Relaxed point defects in LaY3O6 (Ia-3)

Each is one defect in a periodic cell, named by the atoms that it adds and removes. Nearby atoms may have rearranged, and its site needn't be the most stable one. Unless it was free, the lattice is the bulk crystal's, which may come from another functional.

La in place of one O atom (La9O47Y24, charge -2, atomic moments summing to 0.4 μB), loosely relaxed in r2SCAN:
80
Lattice="0 0 -10.8015 0 10.8015 0 10.8015 0 0" pbc="T T T"
Y 8.044 2.382 -10.768
Y 2.714 3.031 -10.79
La 0.015 5.468 -10.773
La 10.799 10.779 -10.781
O 3.815 1.427 -9.68
O 6.947 4.005 -9.658
O 1.599 6.83 -9.642
O 9.214 9.387 -9.643
O 9.601 1.556 -9.414
O 1.146 3.859 -9.411
O 6.519 7.01 -9.406
O 4.279 9.222 -9.407
O 3.978 4.3 -9.293
O 6.79 1.12 -9.208
O 9.376 6.561 -9.217
O 1.426 9.634 -9.239
Y 5.366 2.753 -8.373
Y 0.015 8.094 -8.401
Y 3 0.003 -8.097
Y 2.453 5.395 -8.062
Y 7.796 5.409 -8.111
Y 8.368 10.797 -8.081
Y 10.719 2.755 -8
Y 5.398 8.126 -7.805
O 1.359 1.182 -7.232
O 9.397 4.314 -7.03
O 4.002 6.602 -6.998
O 6.795 9.667 -6.954
O 4.376 1.426 -6.877
O 6.625 3.805 -6.826
O 1.148 7.034 -6.788
O 9.582 9.071 -6.814
O 9.188 1.407 -6.571
O 1.54 4.081 -6.574
O 6.98 6.819 -6.584
O 3.802 9.376 -6.525
Y 3.077 2.627 -5.525
La 5.41 5.378 -5.457
Y 8.078 2.987 -5.358
La 10.79 5.481 -5.381
Y 2.733 7.786 -5.379
Y 8.044 8.348 -5.368
La 0.015 10.517 -5.43
La 5.372 10.754 -5.346
La 0.435 2.301 -5.214
O 6.957 1.407 -4.265
O 4.037 4.041 -4.162
O 9.178 6.783 -4.241
O 1.632 9.313 -4.181
O 4.274 6.975 -3.992
O 6.513 9.201 -3.963
O 9.635 3.861 -3.899
O 4.057 1.167 -3.759
O 6.858 4.262 -3.815
O 1.402 6.551 -3.797
O 9.339 9.513 -3.8
Y 5.453 2.713 -2.972
Y 0.01 8.082 -2.951
Y 2.382 0.067 -2.755
Y 7.884 0.031 -2.732
Y 2.953 5.302 -2.74
Y 8.396 5.395 -2.682
Y 5.371 8.094 -2.395
Y 10.76 2.744 -2.176
O 6.806 6.554 -1.58
O 3.967 9.678 -1.59
O 9.325 1.123 -1.427
O 6.541 1.58 -1.401
O 4.284 3.8 -1.389
O 1.424 4.326 -1.426
O 9.649 6.999 -1.39
O 1.11 9.21 -1.38
O 3.79 6.807 -1.153
O 1.556 1.436 -1.116
O 6.994 9.409 -1.137
O 9.172 4.024 -1.039
La 5.388 0.017 -0.021
La 5.382 5.424 -0.021
Y 8.081 7.821 0
Y 2.703 8.412 -0.012

La in place of one O atom (La9O47Y24, charge -4, atomic moments summing to 0.8 μB), loosely relaxed in r2SCAN:
80
Lattice="0 0 -10.8015 0 10.8015 0 10.8015 0 0" pbc="T T T"
Y 2.707 3.042 -10.781
La 0.002 10.787 -10.777
Y 8.057 2.376 -10.745
La 10.793 5.434 -10.716
O 3.82 1.44 -9.673
O 6.935 4.005 -9.658
O 9.221 9.389 -9.656
O 1.591 6.833 -9.645
O 9.641 1.561 -9.399
O 1.148 3.834 -9.382
O 3.985 4.329 -9.368
O 6.512 7.014 -9.444
O 4.282 9.239 -9.415
O 6.796 1.112 -9.222
O 9.365 6.587 -9.21
O 1.427 9.651 -9.225
Y 0.028 8.096 -8.389
Y 5.329 2.805 -8.348
Y 3.01 0.008 -8.081
Y 7.795 5.406 -8.118
Y 8.358 10.795 -8.097
Y 2.496 5.359 -8.044
Y 10.754 2.729 -7.877
Y 5.405 8.132 -7.827
O 1.466 1.214 -7.074
O 9.395 4.333 -7.059
O 4.014 6.645 -7.008
O 6.791 9.663 -6.956
O 4.414 1.391 -6.898
O 6.663 3.806 -6.829
O 1.163 7.013 -6.801
O 9.558 9.058 -6.823
O 9.187 1.397 -6.635
O 1.493 4.073 -6.618
O 6.978 6.822 -6.618
O 3.805 9.377 -6.535
Y 3.056 2.728 -5.68
La 5.4 5.365 -5.486
Y 8.108 2.955 -5.356
La 10.799 5.455 -5.385
Y 2.716 7.796 -5.392
Y 8.034 8.323 -5.368
La 10.783 10.517 -5.442
La 5.355 10.752 -5.345
La 0.391 2.315 -4.956
O 6.933 1.403 -4.288
O 4.05 4.014 -4.202
O 9.177 6.774 -4.239
O 1.639 9.33 -4.186
O 4.25 6.974 -4.006
O 6.511 9.197 -3.972
O 9.617 3.887 -3.855
O 6.855 4.239 -3.815
O 1.398 6.58 -3.811
O 9.326 9.476 -3.808
O 4.058 1.099 -3.731
Y 5.431 2.693 -3.002
Y 0.014 8.079 -2.952
Y 2.357 0.077 -2.75
Y 7.927 0.069 -2.768
Y 2.899 5.233 -2.794
Y 8.387 5.391 -2.69
Y 5.356 8.093 -2.414
Y 10.781 2.754 -2.144
O 6.807 6.581 -1.599
O 3.965 9.663 -1.577
O 9.312 1.118 -1.391
O 6.546 1.602 -1.407
O 4.27 3.784 -1.426
O 1.434 4.367 -1.367
O 9.665 6.989 -1.383
O 1.117 9.193 -1.369
O 3.796 6.802 -1.156
O 1.573 1.429 -1.077
O 7.004 9.43 -1.145
O 9.134 4.041 -1.016
La 5.394 5.408 -0.076
La 5.39 0.036 -0.04
Y 8.086 7.833 -0.019
Y 2.71 8.393 -0.013

Y in place of one O atom (La8O47Y25, charge +1, atomic moments summing to 1.6 μB), loosely relaxed in r2SCAN:
80
Lattice="0 0 -10.8015 0 10.8015 0 10.8015 0 0" pbc="T T T"
Y 8.07 2.376 -10.79
La 5.376 5.413 -10.79
Y 8.085 7.785 -10.793
Y 2.722 8.422 -10.787
La 5.45 10.784 -10.793
O 3.836 1.416 -9.701
O 6.962 3.98 -9.657
O 9.203 9.364 -9.658
O 1.612 6.838 -9.643
O 9.637 1.527 -9.397
O 1.178 3.874 -9.411
O 6.532 6.972 -9.37
O 4.279 9.229 -9.371
O 6.84 1.12 -9.205
O 3.972 4.268 -9.209
O 9.402 6.482 -9.193
O 1.399 9.708 -9.197
Y 0.001 8.095 -8.463
Y 5.408 2.693 -8.447
Y 3.023 0.02 -8.121
Y 2.412 5.416 -8.072
Y 7.786 5.383 -8.115
Y 8.4 10.774 -8.059
Y 0.011 2.705 -8.047
Y 5.4 8.098 -7.797
O 1.42 1.258 -6.972
O 4.012 6.516 -6.954
O 6.785 9.666 -6.96
O 4.377 1.485 -6.881
O 9.393 4.145 -6.948
O 9.593 9.088 -6.87
O 6.467 3.835 -6.814
O 1.158 7.054 -6.836
O 7.031 6.811 -6.544
O 3.77 9.37 -6.538
O 9.275 1.33 -6.416
O 1.564 4.037 -6.421
La 0.196 10.419 -5.577
Y 3.014 2.507 -5.48
La 10.664 5.651 -5.503
Y 7.909 2.991 -5.409
Y 2.74 7.76 -5.379
Y 8.067 8.424 -5.376
La 5.352 10.722 -5.351
Y 0.038 2.596 -5.271
La 5.468 5.485 -5.343
O 6.917 1.396 -4.274
O 3.938 4.038 -4.247
O 9.15 6.844 -4.206
O 1.694 9.342 -4.176
O 4.278 6.998 -3.956
O 6.534 9.21 -3.955
O 9.659 3.876 -3.932
O 9.443 9.633 -3.873
O 3.97 1.176 -3.826
O 6.852 4.241 -3.81
O 1.37 6.515 -3.849
Y 5.411 2.697 -2.971
Y 0.013 8.099 -2.962
Y 2.428 0.01 -2.664
Y 7.856 0.009 -2.74
Y 2.985 5.387 -2.713
Y 8.406 5.399 -2.656
Y 5.407 8.105 -2.36
Y 10.762 2.717 -2.194
O 6.804 6.522 -1.562
O 4.005 9.691 -1.563
O 9.337 1.129 -1.492
O 1.439 4.299 -1.522
O 6.531 1.572 -1.412
O 4.277 3.83 -1.41
O 9.667 7.009 -1.391
O 1.147 9.203 -1.385
O 1.551 1.424 -1.134
O 9.208 4.014 -1.052
O 3.802 6.824 -1.129
O 7.022 9.383 -1.148
Y 2.728 3.019 -0.017
La 0.044 5.466 -0.021
La 10.765 10.745 -0.024

Y in place of one O atom (La8O47Y25, charge +3), loosely relaxed in r2SCAN:
80
Lattice="0 0 -10.8015 0 10.8015 0 10.8015 0 0" pbc="T T T"
La 5.363 5.415 -10.787
Y 8.072 7.781 -10.787
Y 2.737 8.418 -10.779
La 5.445 10.781 -10.782
O 3.833 1.417 -9.681
O 6.96 3.975 -9.678
O 1.624 6.842 -9.625
O 9.187 9.37 -9.64
O 9.622 1.524 -9.406
O 1.177 3.88 -9.409
O 6.523 6.972 -9.368
O 4.264 9.242 -9.352
O 6.847 1.12 -9.202
O 3.957 4.273 -9.199
O 9.409 6.474 -9.204
O 1.376 9.748 -9.166
Y 5.413 2.703 -8.453
Y 10.799 8.092 -8.495
Y 3.032 0.011 -8.118
Y 10.758 2.745 -8.131
Y 2.422 5.43 -8.071
Y 7.772 5.389 -8.135
Y 8.383 10.766 -8.082
Y 5.399 8.098 -7.796
O 9.4 4.144 -6.984
O 6.796 9.674 -6.952
O 4.377 1.524 -6.852
O 4.01 6.514 -6.943
O 9.615 9.067 -6.851
O 1.412 1.292 -6.842
O 6.461 3.843 -6.818
O 1.156 7.105 -6.828
O 7.043 6.816 -6.545
O 3.765 9.38 -6.528
O 9.35 1.37 -6.349
O 1.476 4.026 -6.344
La 10.617 5.753 -5.554
La 0.194 10.334 -5.602
Y 3.059 2.471 -5.454
Y 0.094 2.592 -5.378
Y 7.872 2.984 -5.407
Y 2.763 7.749 -5.369
Y 8.042 8.428 -5.37
La 5.487 5.499 -5.336
La 5.353 10.706 -5.342
O 6.916 1.387 -4.28
O 3.946 4.033 -4.266
O 9.137 6.845 -4.193
O 1.675 9.341 -4.188
O 9.747 3.762 -4.019
O 1.342 6.503 -3.871
O 4.279 6.99 -3.944
O 6.534 9.207 -3.946
O 9.469 9.676 -3.895
O 3.934 1.181 -3.829
O 6.884 4.227 -3.81
Y 5.416 2.699 -2.962
Y 0.008 8.096 -2.948
Y 2.99 5.398 -2.717
Y 7.831 10.796 -2.724
Y 8.401 5.405 -2.64
Y 2.436 10.772 -2.638
Y 5.41 8.095 -2.349
Y 10.781 2.728 -2.154
O 6.813 6.505 -1.564
O 4.004 9.685 -1.556
O 9.351 1.135 -1.533
O 1.444 4.283 -1.535
O 6.531 1.557 -1.42
O 4.275 3.831 -1.418
O 9.661 7.01 -1.391
O 1.154 9.193 -1.379
O 1.546 1.416 -1.14
O 9.24 4.004 -1.079
O 3.792 6.824 -1.129
O 7.015 9.377 -1.14
Y 8.052 2.38 -0.013
Y 2.744 3.013 -0.018
La 0.064 5.494 -0.038
La 10.753 10.728 -0.039

Y in place of one O atom (La8O47Y25, charge +5), loosely relaxed in r2SCAN:
80
Lattice="0 0 -10.8015 0 10.8015 0 10.8015 0 0" pbc="T T T"
La 5.362 5.408 -10.775
Y 8.07 7.771 -10.772
Y 2.764 8.398 -10.762
La 5.476 10.758 -10.758
O 3.816 1.398 -9.722
O 6.966 3.976 -9.665
O 1.641 6.872 -9.597
O 9.182 9.362 -9.642
O 1.191 3.862 -9.467
O 9.629 1.505 -9.44
O 6.548 6.939 -9.341
O 4.266 9.23 -9.335
O 6.864 1.125 -9.209
O 3.948 4.252 -9.203
O 9.446 6.437 -9.156
O 1.332 9.83 -9.123
Y 5.434 2.707 -8.483
Y 10.798 8.107 -8.507
Y 0.04 2.669 -8.235
Y 7.782 5.386 -8.133
Y 2.453 5.45 -8.078
Y 3.07 10.777 -8.139
Y 8.363 10.751 -8.078
Y 5.414 8.08 -7.783
O 4.426 1.502 -6.906
O 9.517 3.989 -6.864
O 4.024 6.499 -6.922
O 9.59 9.036 -6.862
O 6.774 9.685 -6.929
O 6.476 3.832 -6.803
O 1.155 7.178 -6.811
O 1.446 1.339 -6.65
O 7.077 6.813 -6.542
O 3.759 9.359 -6.541
O 1.521 4.082 -6.379
O 9.38 1.299 -6.31
La 0.18 10.279 -5.674
Y 3.149 2.581 -5.635
La 10.627 5.843 -5.573
Y 0.014 2.73 -5.504
Y 7.813 2.914 -5.379
Y 2.777 7.755 -5.361
Y 8.02 8.443 -5.362
La 5.53 5.532 -5.301
La 5.281 10.666 -5.32
O 6.803 1.366 -4.271
O 3.949 4.071 -4.282
O 9.128 6.85 -4.182
O 1.662 9.383 -4.18
O 3.697 1.252 -3.924
O 9.818 3.648 -3.922
O 1.324 6.522 -3.888
O 4.284 7.008 -3.929
O 6.526 9.212 -3.935
O 9.496 9.733 -3.903
O 6.908 4.193 -3.793
Y 5.352 2.705 -2.968
Y 10.798 8.111 -2.945
Y 2.993 5.428 -2.722
Y 7.793 10.799 -2.725
Y 8.391 5.427 -2.612
Y 2.498 10.671 -2.585
Y 5.437 8.077 -2.335
Y 10.675 2.81 -2.058
O 9.317 1.15 -1.551
O 1.43 4.301 -1.564
O 6.819 6.491 -1.551
O 4.048 9.665 -1.543
O 6.481 1.554 -1.423
O 4.259 3.852 -1.432
O 9.654 7.025 -1.384
O 1.182 9.155 -1.36
O 1.507 1.411 -1.296
O 3.799 6.824 -1.116
O 7.034 9.367 -1.136
O 9.242 4.032 -1.01
Y 2.753 2.993 -0.069
La 10.72 10.694 -0.086
Y 8.013 2.375 -0.009
La 0.107 5.555 -0.038

Y in place of one O atom (La8O47Y25, charge -1), loosely relaxed in r2SCAN:
80
Lattice="0 0 -10.8015 0 10.8015 0 10.8015 0 0" pbc="T T T"
Y 8.07 2.384 -10.79
Y 2.71 3.026 -10.792
La 0.013 5.479 -10.793
Y 8.077 7.819 -10.8
O 3.825 1.42 -9.665
O 6.949 3.995 -9.674
O 1.593 6.847 -9.637
O 9.206 9.396 -9.634
O 9.628 1.563 -9.395
O 1.145 3.876 -9.415
O 6.501 7.005 -9.407
O 4.266 9.236 -9.388
O 6.823 1.12 -9.209
O 3.978 4.276 -9.217
O 9.371 6.563 -9.22
O 1.413 9.681 -9.213
Y 5.412 2.709 -8.421
Y 0.01 8.103 -8.394
Y 2.984 0.022 -8.087
Y 8.408 0.002 -8.07
Y 2.4 5.417 -8.081
Y 7.782 5.414 -8.121
Y 10.742 2.779 -7.997
Y 5.389 8.119 -7.802
O 9.372 4.29 -7.06
O 1.396 1.247 -7.048
O 4.001 6.537 -6.974
O 6.807 9.677 -6.974
O 4.364 1.54 -6.829
O 6.515 3.836 -6.82
O 1.15 7.001 -6.8
O 9.602 9.106 -6.809
O 1.54 3.996 -6.574
O 6.987 6.832 -6.576
O 9.292 1.449 -6.511
O 3.805 9.383 -6.532
Y 2.956 2.48 -5.398
Y 8.056 2.996 -5.388
La 0.021 5.421 -5.352
La 5.469 5.456 -5.378
Y 2.716 7.786 -5.382
Y 8.079 8.356 -5.367
La 0.036 10.541 -5.43
La 5.399 10.755 -5.365
Y 0.391 2.315 -5.208
O 6.96 1.408 -4.28
O 4.044 4.003 -4.267
O 9.181 6.763 -4.241
O 1.62 9.328 -4.192
O 9.627 3.79 -3.982
O 4.272 6.98 -3.987
O 6.518 9.193 -3.978
O 4.041 1.141 -3.778
O 6.858 4.268 -3.805
O 1.413 6.554 -3.804
O 9.356 9.521 -3.811
Y 5.452 2.7 -2.987
Y 0.011 8.075 -2.962
Y 2.943 5.266 -2.773
Y 2.383 0.048 -2.73
Y 7.891 0.035 -2.739
Y 8.398 5.39 -2.676
Y 5.373 8.098 -2.388
Y 10.788 2.752 -2.22
O 6.799 6.535 -1.581
O 3.974 9.684 -1.58
O 9.333 1.129 -1.44
O 6.542 1.581 -1.407
O 4.273 3.795 -1.411
O 1.434 4.327 -1.426
O 9.644 7.004 -1.395
O 1.117 9.207 -1.384
O 1.56 1.437 -1.122
O 9.194 4.022 -1.068
O 3.782 6.805 -1.149
O 6.996 9.404 -1.147
La 5.405 0.003 -0.018
La 5.358 5.421 -0.017
Y 2.706 8.417 -0.012
La 10.79 10.776 -0.002

Y in place of one O atom (La8O47Y25, charge -3), loosely relaxed in r2SCAN:
80
Lattice="0 0 -10.8015 0 10.8015 0 10.8015 0 0" pbc="T T T"
Y 8.051 2.384 -10.755
Y 2.708 3.037 -10.796
La 10.79 10.778 -10.79
La 0.013 5.462 -10.747
O 3.786 1.435 -9.666
O 6.946 4.016 -9.668
O 1.601 6.839 -9.637
O 9.205 9.399 -9.632
O 9.64 1.57 -9.405
O 1.149 3.848 -9.402
O 3.976 4.322 -9.357
O 6.508 7.025 -9.436
O 4.261 9.252 -9.391
O 6.809 1.124 -9.204
O 9.372 6.584 -9.224
O 1.401 9.669 -9.205
Y 0.025 8.084 -8.371
Y 5.327 2.804 -8.339
Y 2.981 0.019 -8.058
Y 8.381 0.009 -8.08
Y 7.801 5.411 -8.118
Y 2.483 5.361 -8.045
Y 10.737 2.771 -7.928
Y 5.398 8.136 -7.814
O 9.412 4.331 -7.083
O 1.429 1.25 -6.967
O 4.005 6.635 -7.007
O 6.803 9.676 -6.955
O 4.395 1.385 -6.9
O 6.676 3.803 -6.834
O 1.162 6.98 -6.791
O 9.568 9.054 -6.805
O 9.3 1.437 -6.597
O 1.479 4.006 -6.605
O 6.977 6.828 -6.617
O 3.791 9.379 -6.528
Y 3.069 2.743 -5.661
La 5.41 5.363 -5.483
Y 8.114 2.949 -5.361
Y 2.715 7.794 -5.384
Y 8.038 8.315 -5.362
La 10.755 10.522 -5.414
La 0.032 5.394 -5.344
La 5.352 10.75 -5.345
Y 0.45 2.247 -5.089
O 6.948 1.392 -4.289
O 4.042 4.03 -4.181
O 9.185 6.749 -4.242
O 1.626 9.33 -4.179
O 9.655 3.8 -3.95
O 4.253 6.975 -3.997
O 6.515 9.194 -3.966
O 4.052 1.131 -3.757
O 6.872 4.228 -3.817
O 1.407 6.564 -3.795
O 9.33 9.483 -3.794
Y 5.433 2.696 -2.995
Y 0.017 8.068 -2.955
Y 2.374 0.083 -2.756
Y 2.933 5.268 -2.765
Y 7.894 0.051 -2.746
Y 8.387 5.381 -2.693
Y 5.358 8.097 -2.408
Y 10.775 2.743 -2.187
O 6.813 6.561 -1.604
O 3.97 9.68 -1.57
O 9.316 1.124 -1.409
O 6.541 1.593 -1.404
O 4.275 3.788 -1.415
O 1.415 4.336 -1.406
O 9.655 6.993 -1.387
O 1.11 9.196 -1.369
O 3.787 6.812 -1.15
O 1.548 1.436 -1.106
O 9.17 4.026 -1.053
O 6.99 9.423 -1.134
La 5.387 5.416 -0.056
La 5.381 0.04 -0.009
Y 8.082 7.833 -0.009
Y 2.705 8.412 -0.005

Y in place of one O atom (La8O47Y25, charge +2, atomic moments summing to 0.7 μB), relaxed in r2SCAN:
80
Lattice="0 0 -10.8015 0 10.8015 0 10.8015 0 0" pbc="T T T"
Y 8.062 2.377 -10.796
La 5.375 5.415 -10.792
Y 8.081 7.786 -10.79
Y 2.732 8.42 -10.781
La 5.446 10.785 -10.79
O 3.833 1.416 -9.693
O 6.963 3.981 -9.667
O 1.62 6.835 -9.636
O 9.202 9.361 -9.638
O 9.64 1.535 -9.395
O 1.185 3.873 -9.415
O 6.532 6.973 -9.37
O 4.275 9.239 -9.362
O 6.845 1.12 -9.202
O 3.968 4.272 -9.209
O 9.412 6.474 -9.193
O 1.396 9.717 -9.188
Y 5.405 2.696 -8.452
Y 0.006 8.093 -8.473
Y 3.021 0.02 -8.115
Y 0.003 2.734 -8.088
Y 2.423 5.424 -8.075
Y 7.78 5.389 -8.126
Y 8.392 10.769 -8.07
Y 5.402 8.103 -7.798
O 9.394 4.139 -6.954
O 6.795 9.67 -6.953
O 1.384 1.274 -6.925
O 4.362 1.51 -6.872
O 4.017 6.517 -6.948
O 6.455 3.842 -6.819
O 1.176 7.075 -6.838
O 9.623 9.066 -6.837
O 7.036 6.814 -6.547
O 3.771 9.378 -6.536
O 9.286 1.333 -6.411
O 1.501 4.024 -6.406
La 0.157 10.409 -5.552
Y 3.018 2.521 -5.467
La 10.655 5.718 -5.541
Y 7.876 2.985 -5.425
Y 2.757 7.764 -5.375
Y 8.049 8.421 -5.368
La 5.345 10.725 -5.351
Y 0.007 2.568 -5.302
La 5.482 5.502 -5.335
O 6.909 1.394 -4.28
O 3.949 4.047 -4.256
O 9.147 6.827 -4.208
O 1.669 9.342 -4.186
O 9.744 3.833 -3.982
O 6.527 9.215 -3.952
O 1.361 6.511 -3.865
O 4.279 7 -3.948
O 9.438 9.621 -3.871
O 3.941 1.187 -3.831
O 6.882 4.231 -3.816
Y 5.413 2.698 -2.971
Y 0.012 8.092 -2.951
Y 7.85 0.008 -2.733
Y 2.987 5.395 -2.713
Y 2.431 10.788 -2.655
Y 8.411 5.4 -2.65
Y 5.412 8.104 -2.355
Y 10.778 2.7 -2.16
O 6.816 6.513 -1.568
O 4.003 9.689 -1.561
O 9.34 1.123 -1.482
O 1.445 4.289 -1.523
O 6.531 1.569 -1.417
O 4.281 3.833 -1.416
O 9.664 7.002 -1.39
O 1.151 9.195 -1.382
O 1.553 1.416 -1.136
O 9.231 3.998 -1.077
O 3.802 6.824 -1.128
O 7.022 9.382 -1.141
Y 2.743 3.017 -0.023
La 0.056 5.476 -0.031
La 10.764 10.732 -0.021

Y in place of one O atom (La8O47Y25, charge +4, atomic moments summing to 0.5 μB), loosely relaxed in r2SCAN:
80
Lattice="0 0 -10.8015 0 10.8015 0 10.8015 0 0" pbc="T T T"
La 5.37 5.407 -10.785
Y 8.074 7.775 -10.777
Y 2.748 8.405 -10.77
La 5.458 10.771 -10.766
O 3.827 1.411 -9.697
O 6.972 3.974 -9.668
O 1.635 6.85 -9.614
O 9.185 9.365 -9.636
O 9.63 1.514 -9.421
O 1.19 3.871 -9.438
O 6.543 6.945 -9.349
O 4.266 9.232 -9.344
O 6.857 1.122 -9.205
O 3.96 4.268 -9.202
O 9.432 6.448 -9.177
O 1.365 9.774 -9.159
Y 5.421 2.704 -8.467
Y 0.001 8.096 -8.501
Y 0.014 2.7 -8.176
Y 2.438 5.437 -8.076
Y 7.788 5.384 -8.124
Y 3.047 10.794 -8.133
Y 8.376 10.763 -8.077
Y 5.412 8.091 -7.792
O 4.388 1.534 -6.867
O 9.472 4.054 -6.899
O 4.014 6.518 -6.94
O 9.615 9.059 -6.852
O 6.793 9.674 -6.945
O 1.415 1.31 -6.79
O 6.466 3.843 -6.816
O 1.166 7.143 -6.826
O 7.057 6.811 -6.537
O 3.768 9.377 -6.537
O 1.496 4.052 -6.357
O 9.351 1.336 -6.314
La 10.626 5.817 -5.565
La 0.17 10.332 -5.618
Y 3.065 2.496 -5.524
Y 0.032 2.675 -5.439
Y 7.828 2.959 -5.391
Y 2.772 7.765 -5.368
Y 8.034 8.435 -5.366
La 5.488 5.512 -5.329
La 5.33 10.691 -5.34
O 6.864 1.379 -4.268
O 3.93 4.041 -4.28
O 9.131 6.85 -4.184
O 1.669 9.371 -4.185
O 9.755 3.736 -3.97
O 3.836 1.203 -3.865
O 1.337 6.524 -3.879
O 4.281 6.999 -3.939
O 6.529 9.208 -3.941
O 9.473 9.703 -3.891
O 6.879 4.218 -3.802
Y 5.383 2.699 -2.966
Y 10.799 8.105 -2.945
Y 2.993 5.419 -2.721
Y 7.806 10.792 -2.717
Y 8.397 5.41 -2.628
Y 2.466 10.72 -2.604
Y 5.424 8.084 -2.343
Y 10.737 2.76 -2.143
O 9.338 1.143 -1.552
O 1.437 4.286 -1.559
O 6.82 6.5 -1.554
O 4.02 9.674 -1.551
O 6.506 1.556 -1.42
O 4.265 3.844 -1.432
O 9.657 7.014 -1.387
O 1.172 9.172 -1.375
O 1.536 1.414 -1.203
O 9.256 4.003 -1.056
O 3.8 6.823 -1.122
O 7.02 9.369 -1.131
La 10.74 10.71 -0.067
Y 8.038 2.373 -0.014
Y 2.753 3.006 -0.045
La 0.085 5.519 -0.042

Y in place of one O atom (La8O47Y25, charge -2, atomic moments summing to 0.6 μB), loosely relaxed in r2SCAN:
80
Lattice="0 0 -10.8015 0 10.8015 0 10.8015 0 0" pbc="T T T"
Y 8.061 2.385 -10.772
Y 2.71 3.032 -10.79
La 0.008 5.467 -10.762
La 10.79 10.778 -10.798
O 3.8 1.427 -9.666
O 6.95 4.008 -9.671
O 1.599 6.841 -9.634
O 9.206 9.397 -9.636
O 9.635 1.568 -9.403
O 1.144 3.858 -9.403
O 6.508 7.017 -9.419
O 4.261 9.245 -9.39
O 3.976 4.301 -9.293
O 6.81 1.132 -9.205
O 9.37 6.575 -9.221
O 1.403 9.676 -9.207
Y 5.369 2.755 -8.379
Y 0.017 8.09 -8.383
Y 2.983 0.019 -8.065
Y 8.388 0.005 -8.079
Y 2.441 5.385 -8.06
Y 7.794 5.412 -8.117
Y 10.734 2.775 -7.951
Y 5.391 8.129 -7.808
O 9.395 4.314 -7.067
O 1.411 1.248 -6.982
O 3.996 6.6 -7.001
O 6.803 9.675 -6.964
O 4.386 1.428 -6.883
O 6.616 3.809 -6.835
O 1.154 6.989 -6.793
O 9.576 9.072 -6.81
O 9.292 1.437 -6.572
O 1.503 3.996 -6.59
O 6.973 6.823 -6.592
O 3.798 9.379 -6.529
Y 3.054 2.663 -5.556
La 5.414 5.387 -5.458
Y 8.086 2.968 -5.379
Y 2.718 7.791 -5.382
Y 8.051 8.327 -5.364
La 10.787 10.514 -5.431
La 5.372 10.748 -5.352
La 0.034 5.402 -5.343
Y 0.416 2.262 -5.125
O 6.956 1.398 -4.282
O 4.042 4.031 -4.187
O 9.185 6.751 -4.242
O 1.625 9.335 -4.188
O 9.644 3.785 -3.967
O 4.271 6.977 -3.998
O 6.518 9.192 -3.97
O 4.046 1.162 -3.79
O 6.864 4.25 -3.822
O 1.415 6.565 -3.796
O 9.34 9.495 -3.804
Y 5.446 2.702 -2.984
Y 0.015 8.072 -2.956
Y 2.385 0.079 -2.754
Y 2.938 5.277 -2.754
Y 7.894 0.041 -2.742
Y 8.389 5.384 -2.688
Y 5.367 8.096 -2.401
Y 10.786 2.752 -2.199
O 6.807 6.546 -1.593
O 3.973 9.69 -1.583
O 9.324 1.127 -1.425
O 6.543 1.584 -1.405
O 4.278 3.792 -1.4
O 1.424 4.335 -1.408
O 9.652 6.995 -1.39
O 1.115 9.206 -1.379
O 1.555 1.439 -1.118
O 9.184 4.022 -1.064
O 3.786 6.816 -1.147
O 6.99 9.413 -1.139
La 5.389 0.023 -0.013
La 5.373 5.42 -0.032
Y 8.08 7.825 -0.005
Y 2.704 8.418 -0.007
